Relaxed structures: R-3m B13C2(0001) on I4/mcm CuAl2(110)

3 cells of B13C2(0001) on 4 of CuAl2(110), with [01-10] along [001]; the film is strained by +0.1% and −2.0% in the plane and +0.6% along its normal. The learned potential PET-MAD placed the film on the substrate, for up to three pairs of terminations. DFT then relaxed up to 6 Å on each side of the interface, with the rest of the substrate held and the rest of the film rigid, and the same atoms of each slab alone.

The interface (48 Al, 117 B, 18 C and 24 Cu atoms), relaxed in r2SCAN+rVV10:
207
Lattice="9.5824 0 0 4.7912 8.4711 0 0 0 38.4" pbc="T T F"
Al 4.788 2.121 7.416
Al 9.579 2.121 7.416
Al 7.183 6.357 7.416
Al 11.975 6.357 7.416
Cu 1.197 0.002 7.854
Cu 3.594 0 7.851
Cu 5.989 0.002 7.854
Cu 8.385 0 7.851
Cu 3.593 4.237 7.854
Cu 5.99 4.236 7.851
Cu 8.384 4.237 7.854
Cu 10.781 4.236 7.851
Al 2.395 2.119 8.564
Al 7.186 2.119 8.564
Al 4.791 6.355 8.564
Al 9.582 6.355 8.564
Al 4.79 0.754 9.957
Al 9.581 0.754 9.957
Al 4.79 3.489 9.955
Al 9.581 3.489 9.955
Al 7.186 4.99 9.957
Al 11.977 4.99 9.957
Al 7.185 7.725 9.955
Al 11.976 7.725 9.955
Al 2.396 2.118 11.29
Al 7.187 2.118 11.29
Al 4.792 6.354 11.29
Al 9.583 6.354 11.29
Cu 1.198 0 12.042
Cu 3.593 0 12.042
Cu 5.989 0 12.042
Cu 8.385 0 12.042
Cu 3.593 4.236 12.042
Cu 5.989 4.236 12.042
Cu 8.385 4.236 12.042
Cu 10.78 4.236 12.042
Al 4.791 2.118 12.812
Al 9.582 2.118 12.812
Al 7.187 6.353 12.812
Al 11.978 6.353 12.812
Al 2.438 0.756 14.117
Al 7.155 0.761 14.112
Al 2.364 3.481 14.106
Al 7.208 3.482 14.126
Al 4.798 5.01 14.075
Al 4.782 7.682 14.065
Al 9.565 5.002 14.184
Al 9.561 7.701 14.179
Al 4.736 2.057 15.395
Al 9.513 2.193 15.402
Al 7.268 6.354 15.504
Al 11.739 6.354 15.538
Cu 3.497 4.329 16.143
Cu 5.995 4.277 16.148
Cu 5.996 8.444 16.119
Cu 13.079 8.375 16.147
Cu 10.71 4.251 16.376
Cu 10.706 8.464 16.353
Cu 8.357 4.251 16.479
Cu 8.351 8.463 16.495
Al 4.743 6.356 16.611
Al 2.333 2.141 16.677
Al 7.125 2.096 16.689
Al 9.491 6.361 17.303
Al 9.525 0.869 17.867
Al 4.728 3.333 17.865
Al 12.119 4.944 18.607
Al 12.121 7.734 18.596
Al 4.731 0.709 18.697
Al 9.52 3.493 18.695
Al 7.148 4.739 18.665
Al 7.155 7.938 18.67
B 10.071 1.607 19.749
B 5.283 2.591 19.745
B 3.766 3.542 19.75
B 5.329 4.37 19.731
B 10.135 5.436 19.712
B 8.564 6.335 19.665
B 10.134 7.229 19.711
B 5.331 8.299 19.728
B 8.556 0.658 19.75
C 12.776 6.334 20.238
C 3.24 0.653 20.254
C 8.03 3.545 20.251
B 1.701 0.72 20.714
B 3.927 2.037 20.718
B 8.717 2.163 20.72
B 6.492 3.48 20.713
B 8.764 4.881 20.732
B 3.984 5.004 20.7
B 11.259 6.335 20.737
B 13.567 7.666 20.699
B 8.763 7.788 20.733
B 7.925 0.674 21.373
B 5.618 2.041 21.363
B 10.41 2.158 21.368
B 3.133 3.524 21.372
B 10.417 4.901 21.388
B 5.641 4.96 21.359
B 7.948 6.333 21.373
B 5.641 7.712 21.355
B 10.418 7.769 21.39
C 6.37 0.67 21.666
C 11.161 3.529 21.667
C 6.395 6.335 21.654
B 1.063 0.692 22.408
B 9.061 1.607 22.419
B 4.272 2.592 22.415
B 5.854 3.507 22.408
B 4.275 4.438 22.416
B 9.073 5.426 22.44
B 10.638 6.334 22.439
B 9.072 7.242 22.441
B 13.859 8.231 22.413
B 6.377 0.683 23.116
B 11.171 3.532 23.116
B 6.397 6.342 23.11
B 2.174 0.692 23.739
B 3.725 1.592 23.735
B 8.513 2.605 23.736
B 6.965 3.511 23.739
B 8.516 4.41 23.734
B 3.727 5.432 23.735
B 11.761 6.337 23.745
B 13.313 7.237 23.734
B 8.513 8.258 23.735
C 6.422 0.688 24.529
C 11.213 3.512 24.529
C 6.422 6.335 24.529
B 4.855 0.683 24.813
B 2.391 2.135 24.808
B 7.178 2.07 24.809
B 9.646 3.507 24.813
B 11.969 4.894 24.809
B 7.182 4.958 24.808
B 4.855 6.331 24.813
B 7.178 7.717 24.809
B 11.973 7.782 24.808
B 1.567 0.692 25.416
B 4.037 2.131 25.418
B 8.822 2.064 25.419
B 6.358 3.516 25.416
B 4.031 4.887 25.419
B 8.828 4.954 25.418
B 11.149 6.339 25.416
B 8.822 7.711 25.419
B 13.62 7.778 25.418
C 9.583 0.687 25.702
C 4.792 3.511 25.702
C 9.583 6.334 25.702
B 4.246 0.693 26.486
B 2.687 1.592 26.488
B 7.484 2.602 26.49
B 9.037 3.517 26.486
B 7.478 4.415 26.488
B 12.275 5.426 26.49
B 4.246 6.341 26.486
B 12.269 7.239 26.488
B 7.484 8.249 26.49
B 9.498 0.698 27.12
B 4.707 3.522 27.12
B 9.498 6.345 27.12
B 5.39 0.689 27.755
B 6.91 1.619 27.846
B 2.118 2.577 27.846
B 10.181 3.513 27.755
B 11.702 4.443 27.846
B 6.909 5.401 27.846
B 5.39 6.336 27.755
B 6.91 7.267 27.846
B 11.7 8.225 27.846
C 9.513 0.686 28.564
C 4.722 3.51 28.564
C 9.513 6.334 28.564
B 10.326 2.019 28.82
B 5.536 2.177 28.817
B 5.535 4.843 28.82
B 10.327 5 28.817
B 10.326 7.667 28.82
B 5.536 7.824 28.817
B 7.988 0.686 28.966
B 3.197 3.51 28.966
B 7.988 6.333 28.966
B 4.649 0.687 29.244
B 9.44 3.51 29.244
B 4.649 6.334 29.244
B 2.344 1.998 29.604
B 7.138 2.198 29.602
B 7.135 4.822 29.604
B 11.93 5.021 29.602
B 11.926 7.645 29.604
B 7.138 7.845 29.602
C 3.181 0.687 29.962
C 7.972 3.511 29.962
C 12.763 6.334 29.962
B 7.129 0.686 30.423
B 2.337 3.51 30.423
B 7.129 6.333 30.423
B 5.709 1.552 30.491
B 10.497 2.646 30.488
B 10.501 4.376 30.491
B 5.706 5.47 30.488
B 5.709 7.199 30.491
B 10.497 8.293 30.488
B 4.345 0.692 30.955
B 9.136 3.516 30.955
B 4.345 6.34 30.955

The strained slab of R-3m B13C2(0001) alone (117 B and 18 C atoms), relaxed in r2SCAN+rVV10:
135
Lattice="9.5824 0 0 4.7912 8.4711 0 0 0 25.6" pbc="T T F"
B 8.622 0.683 7.223
B 10.016 1.488 7.222
B 5.225 2.702 7.225
B 3.83 3.507 7.223
B 5.224 4.312 7.222
B 10.016 5.525 7.225
B 8.622 6.33 7.223
B 10.016 7.135 7.222
B 5.225 8.35 7.225
C 3.178 0.684 8.006
C 7.969 3.507 8.006
C 12.76 6.332 8.006
B 1.656 0.684 8.139
B 3.917 2.029 8.136
B 8.709 2.163 8.132
B 6.447 3.508 8.139
B 8.709 4.852 8.136
B 3.917 4.986 8.132
B 11.238 6.332 8.139
B 13.5 7.676 8.136
B 8.708 7.809 8.132
B 7.867 0.684 8.775
B 5.599 2.033 8.772
B 10.39 2.159 8.769
B 3.075 3.507 8.775
B 10.39 4.856 8.772
B 5.598 4.982 8.769
B 7.867 6.331 8.775
B 5.599 7.68 8.772
B 10.389 7.806 8.769
C 6.337 0.683 9.098
C 11.128 3.507 9.098
C 6.336 6.331 9.098
B 1.026 0.685 9.83
B 9.024 1.609 9.83
B 4.233 2.584 9.832
B 5.817 3.509 9.83
B 4.232 4.433 9.83
B 9.024 5.407 9.832
B 10.608 6.333 9.83
B 9.024 7.256 9.83
B 13.816 8.231 9.832
B 6.349 0.679 10.545
B 11.14 3.503 10.545
B 6.349 6.326 10.545
B 2.132 0.686 11.165
B 3.69 1.59 11.164
B 8.479 2.601 11.165
B 6.923 3.51 11.165
B 8.481 4.413 11.164
B 3.687 5.425 11.165
B 11.714 6.334 11.165
B 13.272 7.237 11.164
B 8.479 8.248 11.165
C 6.384 0.684 11.957
C 11.176 3.508 11.957
C 6.384 6.332 11.957
B 4.817 0.68 12.241
B 2.353 2.131 12.237
B 7.14 2.066 12.238
B 9.608 3.503 12.241
B 11.931 4.89 12.238
B 7.144 4.955 12.237
B 4.817 6.327 12.241
B 7.14 7.713 12.238
B 11.936 7.778 12.237
B 1.529 0.688 12.844
B 3.999 2.127 12.846
B 8.784 2.06 12.848
B 6.32 3.512 12.844
B 3.993 4.884 12.848
B 8.791 4.951 12.846
B 11.111 6.336 12.844
B 8.784 7.707 12.848
B 13.582 7.774 12.846
C 9.545 0.683 13.13
C 4.754 3.507 13.13
C 9.545 6.33 13.13
B 4.208 0.69 13.915
B 2.649 1.588 13.917
B 7.446 2.598 13.919
B 8.999 3.513 13.915
B 7.44 4.412 13.917
B 12.238 5.422 13.919
B 4.208 6.337 13.915
B 12.232 7.235 13.917
B 7.447 8.245 13.919
B 9.461 0.694 14.549
B 4.669 3.518 14.549
B 9.461 6.341 14.549
B 5.352 0.685 15.183
B 10.143 3.509 15.183
B 5.352 6.333 15.183
B 6.873 1.615 15.274
B 2.08 2.573 15.274
B 11.664 4.439 15.274
B 6.871 5.397 15.274
B 6.873 7.263 15.274
B 11.662 8.221 15.274
C 9.475 0.682 15.993
C 4.684 3.506 15.993
C 9.475 6.33 15.993
B 10.288 2.015 16.249
B 5.498 2.173 16.245
B 5.497 4.839 16.249
B 10.289 4.996 16.245
B 10.288 7.663 16.249
B 5.498 7.82 16.245
B 7.95 0.682 16.395
B 3.159 3.506 16.395
B 7.95 6.329 16.395
B 4.611 0.683 16.672
B 9.402 3.507 16.672
B 4.611 6.33 16.672
B 2.306 1.994 17.033
B 7.101 2.194 17.03
B 7.097 4.818 17.033
B 11.892 5.018 17.03
B 11.888 7.642 17.033
B 7.101 7.841 17.03
C 3.143 0.683 17.39
C 7.934 3.507 17.39
C 12.725 6.33 17.39
B 7.091 0.682 17.851
B 5.672 1.548 17.92
B 10.459 2.642 17.917
B 2.3 3.506 17.851
B 10.463 4.372 17.92
B 5.668 5.466 17.917
B 7.091 6.33 17.851
B 5.671 7.196 17.92
B 10.459 8.29 17.917
B 4.307 0.689 18.383
B 9.098 3.512 18.383
B 4.307 6.336 18.383

The interface (48 Al, 117 B, 18 C and 24 Cu atoms), relaxed in r2SCAN+rVV10:
207
Lattice="9.5824 0 0 4.7912 8.4711 0 0 0 38.4" pbc="T T F"
Al 4.783 0.748 7.403
Al 9.574 0.748 7.403
Al 4.786 3.498 7.401
Al 9.577 3.498 7.401
Al 7.179 4.984 7.403
Al 11.97 4.984 7.403
Al 7.182 7.733 7.401
Al 11.973 7.733 7.401
Al 2.391 2.121 8.652
Al 7.183 2.121 8.652
Al 4.787 6.357 8.652
Al 9.578 6.357 8.652
Cu 1.195 0.005 9.537
Cu 3.589 0.005 9.54
Cu 5.986 0.005 9.537
Cu 8.381 0.005 9.54
Cu 3.59 4.241 9.537
Cu 5.985 4.24 9.54
Cu 8.381 4.241 9.537
Cu 10.776 4.24 9.54
Al 4.786 2.123 10.24
Al 9.577 2.123 10.24
Al 7.181 6.359 10.24
Al 11.973 6.359 10.24
Al 2.392 0.781 11.636
Al 7.184 0.781 11.636
Al 2.393 3.469 11.633
Al 7.185 3.469 11.633
Al 4.788 5.017 11.636
Al 9.579 5.017 11.636
Al 4.789 7.705 11.633
Al 9.58 7.705 11.633
Al 4.791 2.118 12.96
Al 9.582 2.118 12.96
Al 7.187 6.353 12.96
Al 11.978 6.353 12.96
Cu 1.195 0.022 13.731
Cu 3.578 0.047 13.727
Cu 5.988 0.009 13.704
Cu 5.99 4.219 13.729
Cu 8.379 4.198 13.73
Cu 10.781 4.233 13.71
Cu 8.375 0.033 13.764
Cu 3.588 4.204 13.755
Al 4.78 6.352 14.322
Al 9.557 6.362 14.312
Al 2.376 2.136 14.576
Al 7.161 2.107 14.558
Al 4.799 0.794 15.777
Al 9.605 3.442 15.785
Al 7.171 5.002 15.801
Al 11.979 4.995 15.833
Al 7.172 7.71 15.8
Al 11.976 7.705 15.835
Al 9.544 0.684 15.892
Al 4.753 3.561 15.882
Al 9.429 6.386 16.918
Al 4.694 6.364 16.981
Al 6.71 2.136 17.303
Al 1.91 2.148 17.352
Cu 3.463 0.253 17.805
Cu 8.26 4.007 17.803
Cu 10.657 4.472 17.795
Cu 10.673 8.299 17.8
Cu 5.92 4.427 17.921
Cu 5.923 8.302 17.917
Cu 3.473 4.666 18.29
Cu 13.07 8.057 18.28
Al 9.059 1.763 18.535
Al 4.286 2.497 18.522
Al 7.429 6.365 18.635
Al 11.46 6.368 19.399
B 4.213 0.647 19.731
B 5.773 1.523 19.725
B 10.566 2.73 19.723
B 9.009 3.613 19.731
B 5.667 5.478 19.708
B 4.147 6.364 19.72
B 5.664 7.253 19.705
B 10.518 4.439 19.811
B 10.518 8.288 19.814
C 8.429 0.727 20.319
C 3.639 3.534 20.322
C 8.399 6.365 20.435
B 9.181 2.091 20.727
B 4.39 2.169 20.722
B 4.37 4.872 20.749
B 13.95 7.861 20.747
B 6.919 0.744 20.76
B 2.128 3.516 20.757
B 9.133 5.029 20.773
B 6.861 6.367 20.778
B 9.131 7.702 20.775
B 6.016 7.823 21.35
B 3.544 0.71 21.364
B 1.266 2.088 21.362
B 6.057 2.174 21.359
B 8.337 3.551 21.364
B 6.018 4.91 21.354
B 10.828 4.97 21.405
B 13.154 6.367 21.385
B 10.828 7.763 21.411
C 1.993 0.711 21.66
C 6.785 3.549 21.66
C 11.584 6.366 21.662
B 6.27 0.743 22.436
B 4.695 1.632 22.429
B 9.49 2.636 22.43
B 11.061 3.524 22.435
B 9.474 4.45 22.444
B 4.681 5.444 22.434
B 6.23 6.368 22.44
B 4.682 7.292 22.435
B 9.473 8.288 22.441
B 2.005 0.708 23.111
B 6.794 3.544 23.11
B 11.579 6.352 23.115
B 8.925 1.621 23.738
B 4.13 2.644 23.737
B 4.133 4.445 23.742
B 8.924 5.463 23.744
B 7.368 6.371 23.741
B 8.925 7.273 23.745
B 13.712 8.29 23.74
B 7.374 0.728 23.751
B 2.582 3.545 23.75
C 2.04 0.722 24.533
C 6.831 3.546 24.533
C 11.622 6.369 24.533
B 0.472 0.717 24.817
B 2.795 2.104 24.813
B 7.591 2.169 24.812
B 5.264 3.541 24.817
B 7.586 4.928 24.813
B 12.382 4.992 24.812
B 10.055 6.365 24.817
B 7.591 7.816 24.812
B 12.377 7.751 24.813
B 6.766 0.726 25.419
B 4.44 2.098 25.423
B 9.237 2.165 25.422
B 11.558 3.55 25.419
B 9.231 4.921 25.423
B 4.446 4.988 25.422
B 6.766 6.373 25.419
B 4.44 7.745 25.423
B 9.237 7.812 25.422
C 5.2 0.721 25.706
C 9.992 3.545 25.706
C 5.2 6.368 25.706
B 9.446 0.727 26.49
B 7.887 1.626 26.492
B 3.102 2.636 26.494
B 4.655 3.551 26.49
B 3.096 4.449 26.492
B 7.893 5.46 26.494
B 9.446 6.375 26.49
B 7.887 7.273 26.492
B 12.684 8.283 26.494
B 5.116 0.732 27.124
B 9.907 3.555 27.124
B 5.116 6.379 27.124
B 1.007 0.723 27.759
B 2.528 1.653 27.849
B 7.318 2.611 27.849
B 5.798 3.547 27.759
B 7.319 4.477 27.849
B 12.109 5.435 27.849
B 10.59 6.37 27.759
B 12.111 7.301 27.849
B 7.318 8.258 27.849
C 5.13 0.72 28.568
C 9.922 3.544 28.568
C 5.13 6.368 28.568
B 5.943 2.053 28.824
B 10.736 2.211 28.821
B 10.735 4.877 28.824
B 5.945 5.034 28.821
B 5.943 7.701 28.824
B 10.736 7.858 28.821
B 3.606 0.72 28.97
B 8.397 3.543 28.97
B 3.606 6.367 28.97
B 9.849 0.721 29.248
B 5.058 3.544 29.248
B 9.849 6.368 29.248
B 7.544 2.032 29.608
B 2.756 2.232 29.606
B 2.752 4.856 29.608
B 7.547 5.055 29.606
B 7.544 7.679 29.608
B 12.338 7.879 29.606
C 8.381 0.721 29.965
C 3.589 3.545 29.965
C 8.381 6.368 29.965
B 2.746 0.72 30.426
B 7.538 3.544 30.426
B 12.329 6.367 30.426
B 1.327 1.586 30.495
B 6.115 2.68 30.492
B 6.118 4.41 30.495
B 10.906 5.503 30.492
B 10.909 7.233 30.495
B 6.114 8.327 30.492
B 9.544 0.726 30.959
B 4.753 3.55 30.959
B 9.545 6.374 30.959

The interface (48 Al, 117 B, 18 C and 24 Cu atoms), relaxed in r2SCAN+rVV10:
207
Lattice="9.5824 0 0 4.7912 8.4711 0 0 0 38.4" pbc="T T F"
Al 4.783 0.748 7.511
Al 9.574 0.748 7.511
Al 4.786 3.498 7.51
Al 9.577 3.498 7.51
Al 7.179 4.984 7.511
Al 11.97 4.984 7.511
Al 7.182 7.733 7.51
Al 11.973 7.733 7.51
Al 2.391 2.121 8.761
Al 7.183 2.121 8.761
Al 4.787 6.357 8.761
Al 9.578 6.357 8.761
Cu 1.195 0.005 9.646
Cu 3.589 0.005 9.648
Cu 5.986 0.005 9.646
Cu 8.381 0.005 9.648
Cu 3.59 4.241 9.646
Cu 5.985 4.24 9.648
Cu 8.381 4.241 9.646
Cu 10.776 4.24 9.648
Al 4.786 2.123 10.349
Al 9.577 2.123 10.349
Al 7.181 6.359 10.349
Al 11.973 6.359 10.349
Al 2.392 0.781 11.744
Al 7.184 0.781 11.744
Al 2.393 3.469 11.742
Al 7.185 3.469 11.742
Al 4.788 5.017 11.744
Al 9.579 5.017 11.744
Al 4.789 7.705 11.742
Al 9.58 7.705 11.742
Al 4.791 2.118 13.069
Al 9.582 2.118 13.069
Al 7.187 6.353 13.069
Al 11.978 6.353 13.069
Cu 1.213 0.016 13.848
Cu 5.97 0.041 13.827
Cu 8.37 0.034 13.788
Cu 3.59 4.213 13.8
Cu 10.768 4.188 13.848
Cu 5.998 4.222 13.87
Cu 8.374 4.225 13.89
Cu 8.376 8.465 13.864
Al 4.79 6.367 14.376
Al 9.588 6.347 14.47
Al 2.391 2.109 14.621
Al 7.166 2.114 14.68
Al 11.913 7.723 15.845
Al 9.603 0.729 15.89
Al 4.803 3.456 15.933
Al 11.86 5.053 15.855
Al 4.764 0.772 15.993
Al 9.572 3.48 16.02
Al 7.146 4.984 16.048
Al 7.152 7.734 16.039
Al 4.692 6.343 16.957
Al 9.503 6.446 17.103
Al 2.271 2.112 17.342
Al 6.919 2.094 17.448
Cu 3.481 4.319 17.77
Cu 13.142 8.37 17.786
Cu 3.544 0.088 18.131
Cu 10.722 4.539 18.12
Cu 10.738 8.381 18.122
Cu 8.28 4.039 18.17
Cu 5.875 4.386 18.199
Cu 5.951 8.227 18.347
Al 9.403 1.903 18.479
Al 4.462 2.325 18.869
Al 7.484 6.317 18.88
Al 12.146 6.42 18.984
B 4.3 4.484 19.624
B 9.249 5.101 19.611
B 13.89 7.907 19.652
B 4.428 0.409 20.102
B 5.976 1.277 20.128
B 10.679 2.526 20.132
B 9.12 3.377 20.194
B 10.692 4.26 20.221
B 5.817 5.263 20.179
B 5.818 7.054 20.22
B 10.751 8.027 20.174
B 4.284 6.173 20.345
C 8.636 6.099 20.75
C 8.651 0.426 20.848
C 3.861 3.363 20.77
B 4.614 1.944 21.134
B 2.317 3.33 21.14
B 9.381 7.46 21.146
B 7.122 0.462 21.177
B 9.36 1.81 21.169
B 7.083 6.116 21.197
B 9.346 4.773 21.343
B 4.57 4.642 21.4
B 4.578 7.623 21.445
B 1.472 1.858 21.736
B 3.765 0.466 21.77
B 6.275 1.92 21.775
B 6.263 4.681 21.836
B 11.047 7.481 21.799
B 8.546 3.267 21.86
B 11.061 4.748 21.857
B 6.277 7.57 21.869
B 3.78 6.126 21.997
C 2.218 0.496 22.106
C 6.987 3.296 22.127
C 11.782 6.128 22.168
B 4.917 1.375 22.847
B 9.688 8.028 22.845
B 6.481 0.476 22.855
B 9.709 2.367 22.88
B 11.296 3.283 22.859
B 9.717 4.166 22.938
B 6.521 6.117 22.918
B 4.952 5.217 22.997
B 4.961 7.013 23.018
B 2.256 0.506 23.572
B 7.003 3.274 23.582
B 11.765 6.137 23.604
B 7.615 0.461 24.199
B 9.177 1.357 24.198
B 4.378 2.378 24.192
B 2.828 3.28 24.196
B 4.387 4.178 24.229
B 9.173 5.198 24.22
B 7.639 6.106 24.211
B 9.174 7.019 24.195
B 13.969 8.035 24.241
C 2.285 0.459 24.999
C 7.077 3.282 24.999
C 11.868 6.106 24.999
B 0.718 0.454 25.283
B 3.041 1.84 25.28
B 7.837 1.905 25.279
B 5.51 3.278 25.283
B 3.045 4.729 25.279
B 7.832 4.664 25.28
B 10.301 6.101 25.283
B 12.623 7.488 25.28
B 7.837 7.553 25.279
B 7.012 0.463 25.886
B 4.686 1.834 25.89
B 9.483 1.901 25.888
B 2.221 3.286 25.886
B 4.692 4.725 25.888
B 9.477 4.658 25.89
B 7.012 6.11 25.886
B 4.686 7.481 25.89
B 9.483 7.549 25.888
C 5.446 0.458 26.172
C 10.237 3.281 26.172
C 5.446 6.105 26.172
B 9.7 0.458 26.971
B 8.137 1.372 26.974
B 3.344 2.371 26.975
B 4.909 3.282 26.971
B 3.346 4.196 26.974
B 8.135 5.194 26.975
B 9.7 6.106 26.971
B 8.137 7.02 26.974
B 12.926 8.018 26.975
B 5.483 0.473 27.587
B 10.274 3.297 27.587
B 5.483 6.12 27.587
B 1.229 0.46 28.306
B 2.803 1.376 28.302
B 7.595 2.367 28.303
B 6.02 3.284 28.306
B 7.594 4.2 28.302
B 12.386 5.191 28.303
B 10.811 6.107 28.306
B 12.385 7.024 28.302
B 7.595 8.014 28.303
C 5.494 0.464 29.03
C 10.285 3.288 29.03
C 5.494 6.111 29.03
B 3.961 0.461 29.36
B 6.234 1.811 29.367
B 1.442 1.935 29.359
B 8.752 3.285 29.36
B 11.025 4.635 29.367
B 6.233 4.759 29.359
B 3.961 6.108 29.36
B 6.234 7.459 29.367
B 11.024 7.582 29.359
B 0.587 0.46 29.988
B 7.918 1.799 29.995
B 3.125 1.947 29.994
B 5.378 3.284 29.988
B 3.127 4.623 29.995
B 7.916 4.77 29.994
B 10.169 6.108 29.988
B 7.918 7.447 29.995
B 12.708 7.594 29.994
C 8.653 0.462 30.105
C 3.862 3.286 30.105
C 8.653 6.109 30.105
B 3.222 0.464 30.908
B 1.81 1.278 30.904
B 6.604 2.473 30.91
B 8.014 3.287 30.908
B 6.601 4.102 30.904
B 11.395 5.297 30.91
B 12.805 6.111 30.908
B 11.393 6.926 30.904
B 6.604 8.12 30.91

The strained slab of R-3m B13C2(0001) alone (117 B and 18 C atoms), relaxed in r2SCAN+rVV10:
135
Lattice="9.5824 0 0 4.7912 8.4711 0 0 0 25.6" pbc="T T F"
B 7.547 0.372 7.206
B 2.755 3.196 7.206
B 7.547 6.02 7.206
B 6.146 1.239 7.679
B 1.354 2.328 7.678
B 10.936 4.063 7.678
B 6.145 5.151 7.678
B 6.145 6.886 7.679
B 10.937 7.976 7.678
B 4.73 0.371 7.765
B 9.52 3.195 7.765
B 4.729 6.018 7.765
C 8.712 0.372 8.186
C 3.92 3.195 8.186
C 8.712 6.019 8.186
B 9.513 1.686 8.572
B 4.722 1.88 8.572
B 4.721 4.509 8.573
B 9.512 4.704 8.572
B 9.513 7.333 8.573
B 4.721 7.527 8.572
B 7.218 0.371 8.887
B 2.426 3.195 8.887
B 7.217 6.018 8.887
B 3.883 0.371 9.227
B 8.674 3.195 9.227
B 3.883 6.018 9.227
B 1.552 1.705 9.341
B 6.343 1.862 9.341
B 6.343 4.528 9.341
B 11.134 4.686 9.341
B 11.135 7.352 9.341
B 6.343 7.509 9.341
C 2.355 0.371 9.61
C 7.146 3.195 9.609
C 11.937 6.019 9.61
B 4.984 1.294 10.338
B 9.777 2.271 10.338
B 9.775 4.118 10.338
B 4.985 5.094 10.338
B 4.984 6.942 10.338
B 9.777 7.918 10.338
B 6.518 0.372 10.417
B 11.308 3.195 10.417
B 6.517 6.019 10.417
B 2.369 0.372 11.056
B 7.161 3.196 11.056
B 11.952 6.019 11.056
B 7.662 0.373 11.7
B 9.215 1.268 11.674
B 4.422 2.297 11.674
B 2.871 3.197 11.7
B 4.424 4.091 11.674
B 9.213 5.121 11.674
B 7.662 6.021 11.7
B 9.215 6.915 11.674
B 14.004 7.945 11.674
C 2.332 0.372 12.472
C 7.123 3.195 12.472
C 11.914 6.019 12.472
B 0.764 0.367 12.756
B 3.087 1.753 12.753
B 7.883 1.818 12.752
B 5.556 3.191 12.756
B 3.092 4.642 12.752
B 7.878 4.577 12.753
B 10.347 6.014 12.756
B 12.67 7.401 12.753
B 7.883 7.466 12.752
B 7.059 0.376 13.359
B 4.732 1.747 13.363
B 9.529 1.814 13.361
B 2.267 3.199 13.359
B 4.738 4.638 13.361
B 9.523 4.571 13.363
B 7.059 6.023 13.359
B 4.732 7.394 13.363
B 9.529 7.462 13.361
C 5.492 0.37 13.645
C 10.284 3.194 13.645
C 5.492 6.018 13.645
B 9.746 0.371 14.444
B 8.184 1.285 14.447
B 3.39 2.284 14.448
B 4.955 3.195 14.444
B 3.392 4.109 14.447
B 8.181 5.107 14.448
B 9.746 6.019 14.444
B 8.184 6.933 14.447
B 12.972 7.931 14.448
B 5.529 0.386 15.06
B 10.32 3.21 15.06
B 5.529 6.033 15.06
B 1.275 0.373 15.779
B 2.849 1.289 15.775
B 7.641 2.28 15.776
B 6.066 3.197 15.779
B 7.64 4.113 15.775
B 12.432 5.104 15.776
B 10.857 6.02 15.779
B 12.431 6.936 15.775
B 7.641 7.927 15.776
C 5.54 0.377 16.503
C 10.331 3.201 16.503
C 5.54 6.024 16.503
B 4.007 0.374 16.833
B 6.28 1.724 16.84
B 1.488 1.848 16.832
B 8.798 3.198 16.833
B 11.071 4.548 16.84
B 6.279 4.672 16.832
B 4.007 6.021 16.833
B 6.28 7.372 16.84
B 11.07 7.495 16.832
B 0.633 0.373 17.461
B 7.964 1.712 17.468
B 3.171 1.859 17.466
B 5.424 3.197 17.461
B 3.173 4.536 17.468
B 7.963 4.683 17.466
B 10.215 6.021 17.461
B 7.964 7.359 17.468
B 12.754 7.507 17.466
C 8.7 0.375 17.578
C 3.908 3.199 17.578
C 8.7 6.022 17.578
B 3.268 0.377 18.381
B 1.856 1.191 18.377
B 6.65 2.386 18.383
B 8.06 3.2 18.381
B 6.648 4.015 18.377
B 11.441 5.21 18.383
B 12.851 6.024 18.381
B 11.439 6.839 18.377
B 6.65 8.033 18.383
